Relaxed surfaces of C3Zr4Bi2In2 (P-3m1)

Miller indices refer to the conventional cell with roughly a = 3.4 Å, c = 22.3 Å. A slab's termination, or an adsorbate's site, needn't be the most stable one. Unless it was free, the lattice is the bulk crystal's, which may come from another functional.

A (0001) slab (2 Bi, 3 C, 2 In and 4 Zr atoms), relaxed in r2SCAN+rVV10 with the first 6 atoms held:
11
Lattice="3.3677 0 0 -1.6839 2.9165 0 0 0 33.8897" pbc="T T F"
Bi 1.684 0.972 13.551
Zr 0 0 16.054
C 0 1.944 17.209
Zr 1.684 0.972 18.666
C 0 0 19.97
Zr 0 1.944 21.274
In 0 1.944 7.588
In 1.684 0.972 10.2
C 1.684 0.972 22.738
Zr 0 0 23.889
Bi 0 1.944 26.423

A (01-12) slab (8 Bi, 12 C, 8 In and 16 Zr atoms), relaxed in r2SCAN+rVV10 with the first 16 atoms held:
44
Lattice="3.3677 0 0 0 22.997 0 0 0 27.7301" pbc="T T F"
Bi 0 7.196 11.767
Zr 0 22.229 11.845
C 1.684 0.74 12.454
Zr 0 2.248 13.064
Bi 0 17.281 13.142
Zr 1.684 19.949 13.448
C 1.684 3.903 13.635
In 1.684 11.181 13.737
In 0 14.035 13.993
C 0 21.313 14.095
Zr 0 5.268 14.282
Bi 1.684 7.936 14.588
Zr 1.684 22.968 14.666
C 0 1.48 15.276
Zr 1.684 2.988 15.885
Bi 1.684 18.02 15.963
Bi 0 16.227 6.89
Zr 1.684 18.648 7.846
C 0 19.949 8.465
In 0 12.542 8.994
Zr 1.684 21.542 9.169
C 0 0.055 9.659
Bi 1.684 16.533 10.044
Zr 1.684 1.522 10.346
Zr 0 19.214 10.65
C 0 3.177 10.856
In 0 10.395 11.195
C 1.684 20.611 11.25
Zr 1.684 4.506 11.458
In 1.684 13.591 11.471
In 0 11.625 16.259
Zr 0 20.71 16.272
C 0 4.606 16.48
In 1.684 14.821 16.535
C 1.684 22.039 16.874
Zr 1.684 6.002 17.08
Zr 0 0.698 17.384
Bi 0 8.683 17.686
C 1.684 2.165 18.071
Zr 0 3.675 18.561
In 1.684 12.674 18.736
C 1.684 5.267 19.266
Zr 0 6.569 19.884
Bi 1.684 8.989 20.84

A (01-13) slab (8 Bi, 12 C, 8 In and 16 Zr atoms), relaxed in r2SCAN+rVV10 with the first 16 atoms held:
44
Lattice="3.3677 0 0 -1.6839 23.9038 0 0 0 25.7038" pbc="T T F"
Zr 1.684 21.267 11.067
In 1.684 9.452 11.536
In 0 12.317 11.454
C 0 22.836 11.495
Zr 0 0.502 11.922
C 1.684 2.213 12.294
Zr 0 3.644 12.776
Bi 1.684 6.33 12.764
Bi 1.684 16.506 12.94
Zr 0 19.192 12.928
C 1.684 20.623 13.41
Zr 0 22.334 13.782
C 0 0 14.209
In 0 10.52 14.25
In 1.684 13.384 14.168
Zr 1.684 1.57 14.636
Bi 1.684 14.612 7.026
Zr 0 17.171 7.566
C 1.684 18.551 7.989
Zr 0 20.24 8.487
In 1.684 11.603 8.742
C 1.684 21.793 8.795
In 0 8.5 8.972
Zr 0 23.343 9.304
C 0 1.127 9.616
Bi 0 5.172 9.839
Zr 1.684 2.529 10.045
Bi 0 15.38 10.055
Zr 1.684 18.126 10.242
C 0 19.583 10.67
C 0 3.253 15.034
Zr 1.684 4.711 15.461
Bi 0 7.457 15.649
Zr 1.684 20.307 15.659
Bi 0 17.664 15.865
C 0 21.709 16.088
Zr 1.684 23.397 16.4
In 0 14.337 16.732
C 1.684 1.043 16.909
In 1.684 11.234 16.961
Zr 0 2.597 17.217
C 1.684 4.285 17.714
Zr 0 5.665 18.138
Bi 1.684 8.224 18.678

A (01-11) slab (8 Bi, 12 C, 8 In and 16 Zr atoms), relaxed in r2SCAN+rVV10 with the first 24 atoms held:
44
Lattice="3.3677 0 0 -1.6839 22.4353 0 0 0 29.7178" pbc="T T F"
C 1.684 20.203 11.844
C 1.684 3.369 12.09
Zr 0 21.774 12.619
Zr 0 4.641 12.904
In 1.684 10.576 13.106
Bi 0 16.702 13.284
C 0 0.758 13.413
Bi 1.684 7.25 13.542
In 0 13.375 13.72
Zr 1.684 19.311 13.922
Zr 1.684 2.178 14.207
C 0 20.583 14.736
C 0 3.748 14.982
Zr 1.684 22.153 15.51
Zr 1.684 5.02 15.796
In 0 10.955 15.998
Bi 1.684 17.081 16.175
C 1.684 1.137 16.305
Bi 0 7.629 16.434
In 1.684 13.755 16.612
Zr 0 19.69 16.814
Zr 0 2.557 17.099
C 1.684 20.962 17.628
C 1.684 4.128 17.874
Bi 0 18.035 5.575
In 0 15.519 7.244
Zr 1.684 18.808 8.109
C 0 19.959 8.986
Zr 1.684 21.427 9.892
Bi 1.684 16.353 9.967
C 1.684 0.422 10.557
In 1.684 12.954 10.99
Zr 0 18.914 11.006
Zr 0 1.806 11.417
Zr 1.684 0.09 18.301
Zr 0 5.417 18.712
In 1.684 11.377 18.728
C 0 1.474 19.161
Zr 1.684 2.904 19.826
Bi 1.684 7.978 19.75
C 0 4.372 20.731
Zr 1.684 5.523 21.608
In 0 8.812 22.474
Bi 0 6.296 24.143

A (10-10) slab (8 Bi, 12 C, 8 In and 16 Zr atoms), relaxed in r2SCAN+rVV10 with the first 26 atoms held:
44
Lattice="3.3677 0 0 0 22.2449 0 0 0 31.5271" pbc="T T F"
Zr 1.684 1.304 12.361
C 1.684 19.484 12.361
C 0 2.761 13.333
In 0 12.47 13.333
Bi 0 15.825 13.333
Zr 0 20.941 13.333
C 1.684 0 14.305
Zr 1.684 3.916 14.305
Zr 1.684 18.329 14.305
Zr 0 1.304 15.277
Bi 0 6.419 15.277
In 0 9.775 15.277
C 0 19.484 15.277
C 1.684 2.761 16.25
In 1.684 12.47 16.25
Bi 1.684 15.825 16.25
Zr 1.684 20.941 16.25
C 0 0 17.222
Zr 0 3.916 17.222
Zr 0 18.329 17.222
Zr 1.684 1.304 18.194
Bi 1.684 6.419 18.194
In 1.684 9.775 18.194
C 1.684 19.484 18.194
C 0 2.761 19.166
Zr 0 20.941 19.166
Bi 0 18.11 5.854
In 0 15.403 7.19
Zr 1.684 18.565 8.468
C 0 19.596 9.487
Bi 1.684 15.931 9.994
In 1.684 12.714 10.59
Zr 1.684 20.923 10.57
C 0 0.043 11.392
Zr 0 18.31 11.373
C 1.684 22.202 20.135
Zr 1.684 3.935 20.154
In 0 9.531 20.937
Zr 0 1.322 20.957
Bi 0 6.314 21.533
C 1.684 2.649 22.04
Zr 0 3.68 23.059
In 1.684 6.842 24.337
Bi 1.684 4.135 25.673

A (11-24) slab (14 Bi, 21 C, 14 In and 28 Zr atoms), relaxed in r2SCAN+rVV10:
77
Lattice="5.8331 0 0 0 23.2422 0 0 0 26.2927" pbc="T T F"
Bi 1.079 16.164 7.599
C 1.122 2.42 8.01
Zr 2.909 3.361 8.104
Zr 4.099 21.31 8.162
In 1.833 8.65 8.417
Bi 4.845 5.869 8.506
C 5.778 22.429 8.628
In 4.178 11.208 8.697
Zr 2.985 18.309 8.681
Bi 3.941 15.463 8.875
Zr 1.77 0.558 9.002
C 4.849 19.501 9.082
C 3.769 1.965 9.454
Zr 5.764 3.015 9.641
Zr 0.939 20.756 9.69
C 2.927 21.995 9.933
Bi 1.949 5.423 10.06
In 4.738 8.466 10.085
Zr 5.826 17.747 10.102
In 1.144 11.203 10.267
Zr 4.8 0.01 10.505
C 1.963 18.792 10.559
Bi 1.062 14.776 10.668
C 0.906 1.344 10.95
Zr 3.888 20.16 11.173
Zr 2.842 2.455 11.394
In 1.868 8.21 11.647
C 0.004 21.396 11.607
Zr 2.955 17.097 11.722
In 4.037 11.185 11.785
Zr 1.93 22.644 12.088
Bi 4.772 4.704 12.241
C 4.888 18.189 12.154
Bi 3.943 14.219 12.456
C 3.843 0.79 12.569
Zr 0.975 19.55 12.686
Zr 5.805 1.86 12.989
In 4.811 7.648 12.963
C 2.917 20.802 13.146
In 1.022 10.715 13.329
Zr 0.028 16.503 13.304
Zr 4.858 22.055 13.607
C 1.99 17.572 13.724
Bi 1.89 4.144 13.836
C 0.945 0.173 14.138
Bi 1.061 13.658 14.052
Zr 3.904 18.961 14.204
In 1.796 7.177 14.508
Zr 2.878 1.266 14.571
In 3.965 10.153 14.646
C 5.829 20.209 14.686
Zr 2.991 15.907 14.898
Zr 1.945 21.445 15.12
C 4.927 17.019 15.342
Bi 4.771 3.587 15.625
C 3.87 22.812 15.734
Zr 1.033 18.352 15.788
In 4.689 7.16 16.025
Zr 0.007 0.615 16.191
In 1.095 9.897 16.207
Bi 3.884 12.939 16.233
C 2.906 19.61 16.36
Zr 4.894 20.849 16.602
Zr 0.069 15.348 16.652
C 2.064 16.397 16.839
C 0.984 22.104 17.21
Zr 4.063 17.804 17.29
Bi 1.892 2.9 17.418
Zr 2.849 0.053 17.611
In 1.655 7.155 17.596
C 0.055 19.176 17.665
Bi 0.988 12.494 17.787
In 4 9.712 17.876
Zr 1.734 20.295 18.131
Zr 2.924 15.001 18.189
C 4.711 15.943 18.282
Bi 4.754 2.199 18.694

A (11-20) slab (14 Bi, 21 C, 14 In and 28 Zr atoms), relaxed in r2SCAN+rVV10:
77
Lattice="5.8331 0 0 0 22.2449 0 0 0 25.1032" pbc="T T F"
Bi 1.652 6.249 7.179
Bi 4.181 15.996 7.179
Zr 5.565 3.813 7.491
Zr 0.268 18.432 7.491
C 0 0 7.68
Zr 1.871 1.34 7.712
C 3.74 2.768 7.67
C 2.093 19.477 7.67
Zr 3.962 20.905 7.712
In 1.801 9.397 8.024
In 4.032 12.848 8.024
Bi 4.745 6.411 8.751
Bi 1.088 15.834 8.751
C 2.917 0 9.138
C 0.894 2.743 9.134
Zr 2.813 3.98 9.14
Zr 3.02 18.265 9.14
C 4.939 19.502 9.134
Zr 4.823 1.314 9.203
Zr 1.01 20.931 9.203
In 4.717 9.758 9.332
In 1.116 12.486 9.332
C 0 0 10.913
Zr 1.905 1.341 10.914
C 3.816 2.813 10.886
Zr 5.741 3.954 10.855
Bi 1.804 6.472 10.858
Bi 4.029 15.773 10.858
Zr 0.092 18.291 10.855
C 2.017 19.432 10.886
Zr 3.928 20.903 10.914
In 1.875 9.743 11.07
In 3.958 12.502 11.07
C 2.917 0 12.552
Zr 4.839 1.316 12.552
C 0.909 2.796 12.552
Zr 2.86 3.957 12.552
Bi 4.778 6.399 12.552
In 4.816 9.604 12.552
In 1.017 12.641 12.552
Bi 1.055 15.846 12.552
Zr 2.974 18.288 12.552
C 4.924 19.449 12.552
Zr 0.994 20.929 12.552
In 1.875 9.743 14.033
In 3.958 12.502 14.033
C 0 0 14.19
Zr 1.905 1.341 14.189
C 3.816 2.813 14.217
Zr 5.741 3.954 14.249
Bi 1.804 6.472 14.246
Bi 4.029 15.773 14.246
Zr 0.092 18.291 14.249
C 2.017 19.432 14.217
Zr 3.928 20.903 14.189
In 4.717 9.758 15.771
In 1.116 12.486 15.771
Zr 4.823 1.314 15.9
Zr 1.01 20.931 15.9
C 2.917 0 15.965
C 0.894 2.743 15.97
Zr 2.813 3.98 15.963
Zr 3.02 18.265 15.963
C 4.939 19.502 15.97
Bi 4.745 6.411 16.353
Bi 1.088 15.834 16.353
In 1.801 9.397 17.079
In 4.032 12.848 17.079
C 0 0 17.423
Zr 1.871 1.34 17.392
C 3.74 2.768 17.433
C 2.093 19.477 17.433
Zr 3.962 20.905 17.392
Zr 5.565 3.813 17.612
Zr 0.268 18.432 17.612
Bi 1.652 6.249 17.924
Bi 4.181 15.996 17.924

A (11-25) slab (14 Bi, 21 C, 14 In and 28 Zr atoms), relaxed in r2SCAN+rVV10 with the first 27 atoms held:
77
Lattice="5.8331 0 0 2.9165 23.7849 0 0 0 25.844" pbc="T T F"
In 3.889 9.279 11.037
Zr 5.833 0.086 11.159
C 5.833 19.613 11.347
Zr 2.917 15.354 11.536
In 4.861 6.161 11.658
Zr 7.777 20.832 11.809
C 4.861 16.434 11.945
Bi 1.944 2.427 12.045
Bi 3.889 12.417 12.225
C 3.889 22.195 12.324
Zr 6.805 17.797 12.46
In 6.805 8.683 12.612
Zr 5.833 23.275 12.733
C 2.917 19.016 12.922
Zr 5.833 14.758 13.111
In 1.944 5.565 13.232
Zr 4.861 20.236 13.384
C 1.944 15.838 13.52
Bi 4.861 1.831 13.62
Bi 6.805 11.821 13.799
C 6.805 21.599 13.899
Zr 3.889 17.201 14.035
In 3.889 8.087 14.187
Zr 2.917 22.679 14.308
C 5.833 18.42 14.497
Zr 2.917 14.162 14.685
In 4.861 4.969 14.807
Bi 6.922 14.382 7.369
C 4.093 0.145 7.804
Zr 4.103 19.511 7.912
Zr 5.867 1.104 7.953
In 4.067 10.429 8.105
C 5.793 20.642 8.36
Bi 1.953 3.638 8.51
Zr 2.965 16.534 8.459
Bi 3.926 13.717 8.667
Zr 7.632 22.03 8.742
In 4.913 7.212 8.758
C 4.845 17.706 8.851
C 3.823 23.43 9.222
Zr 2.906 0.708 9.446
Zr 6.778 18.967 9.429
In 1.197 9.515 9.554
C 2.938 20.207 9.68
Zr 5.815 15.961 9.893
Bi 4.936 3.155 9.989
In 1.972 6.339 10.118
Zr 4.829 21.454 10.24
C 7.781 17.017 10.344
Bi 6.844 12.993 10.558
C 6.785 22.783 10.703
Zr 3.889 18.375 10.942
Zr 7.777 19.657 14.902
C 4.881 15.25 15.141
Bi 1.906 1.255 15.286
C 3.885 21.016 15.5
Zr 6.837 16.578 15.604
In 6.778 7.909 15.726
Bi 3.813 11.093 15.855
Zr 5.851 22.072 15.951
C 2.895 17.826 16.164
In 1.72 4.733 16.29
Zr 5.843 13.54 16.398
Zr 4.889 19.066 16.415
C 2.01 14.602 16.622
C 6.821 20.327 16.993
In 3.837 7.036 17.086
Zr 4.034 16.003 17.102
Bi 4.824 0.531 17.177
Bi 6.796 10.61 17.335
Zr 2.868 21.499 17.385
C 5.873 17.391 17.484
In 4.683 3.819 17.739
Zr 2.882 13.144 17.891
Zr 7.563 18.522 17.932
C 4.657 14.103 18.04
Bi 4.744 23.651 18.475

A (11-23) slab (14 Bi, 21 C, 14 In and 28 Zr atoms), relaxed in r2SCAN+rVV10 with the first 27 atoms held:
77
Lattice="5.8331 0 0 2.9165 22.8113 0 0 0 26.4056" pbc="T T F"
C 4.861 18.627 11.203
In 3.889 11.415 11.292
Zr 6.805 20.048 11.526
Bi 4.861 5.141 11.594
C 2.917 21.32 11.815
Bi 3.889 14.687 12.035
Zr 4.861 22.591 12.104
In 4.861 8.413 12.337
C 3.889 1.201 12.426
Zr 5.833 17.128 12.59
Zr 5.833 2.327 12.682
C 7.777 18.255 12.845
In 6.805 11.042 12.934
Bi 1.944 4.768 13.236
Zr 3.889 19.675 13.168
C 5.833 20.947 13.457
Bi 6.805 14.314 13.677
Zr 7.777 22.219 13.746
In 1.944 8.04 13.979
C 0.972 0.828 14.068
Zr 2.917 16.755 14.232
Zr 2.917 1.954 14.324
C 4.861 17.882 14.488
In 3.889 10.669 14.576
Zr 6.805 19.302 14.81
Bi 4.861 4.396 14.878
C 2.917 20.574 15.099
C 1.151 2.344 7.724
Zr 2.929 3.315 7.748
Zr 3.17 18.389 7.664
Bi 4.874 5.882 7.987
C 4.971 19.29 8.034
In 4 11.604 8.281
Bi 3.823 15.654 8.368
Zr 6.852 20.742 8.418
C 2.828 21.996 8.684
Zr 1.757 0.585 8.893
C 3.788 2.036 9.198
Zr 5.791 3.1 9.282
In 4.837 8.719 9.303
Zr 5.854 17.853 9.344
Bi 1.982 5.6 9.467
C 7.814 19.033 9.503
In 6.863 11.669 9.692
Zr 3.893 20.447 9.898
C 5.828 21.705 10.098
Bi 6.823 15.051 10.182
Zr 4.819 0.181 10.447
C 0.932 1.575 10.747
In 1.91 8.634 10.792
Zr 2.936 17.496 10.917
Zr 2.881 2.739 11.061
In 4.881 7.596 15.214
Zr 4.864 21.856 15.335
Bi 3.935 13.877 15.47
C 3.873 0.478 15.742
Zr 5.918 16.338 15.897
Zr 5.845 1.589 16.04
In 6.807 10.714 16.077
C 7.823 17.512 16.234
Zr 3.904 18.893 16.438
C 5.82 20.197 16.835
Bi 1.906 3.993 16.928
Zr 7.802 21.494 16.919
In 1.807 7.779 17.11
C 3.897 22.799 17.313
Zr 2.845 1.217 17.548
Bi 6.71 13.595 17.451
Zr 3.208 16.025 17.561
C 4.964 17.171 17.622
In 4.042 10.126 17.651
Zr 6.836 18.593 17.922
In 4.723 6.843 18.164
C 2.885 19.952 18.234
Bi 4.737 3.478 18.393
Zr 4.611 21.142 18.493
Bi 3.804 13.18 18.683
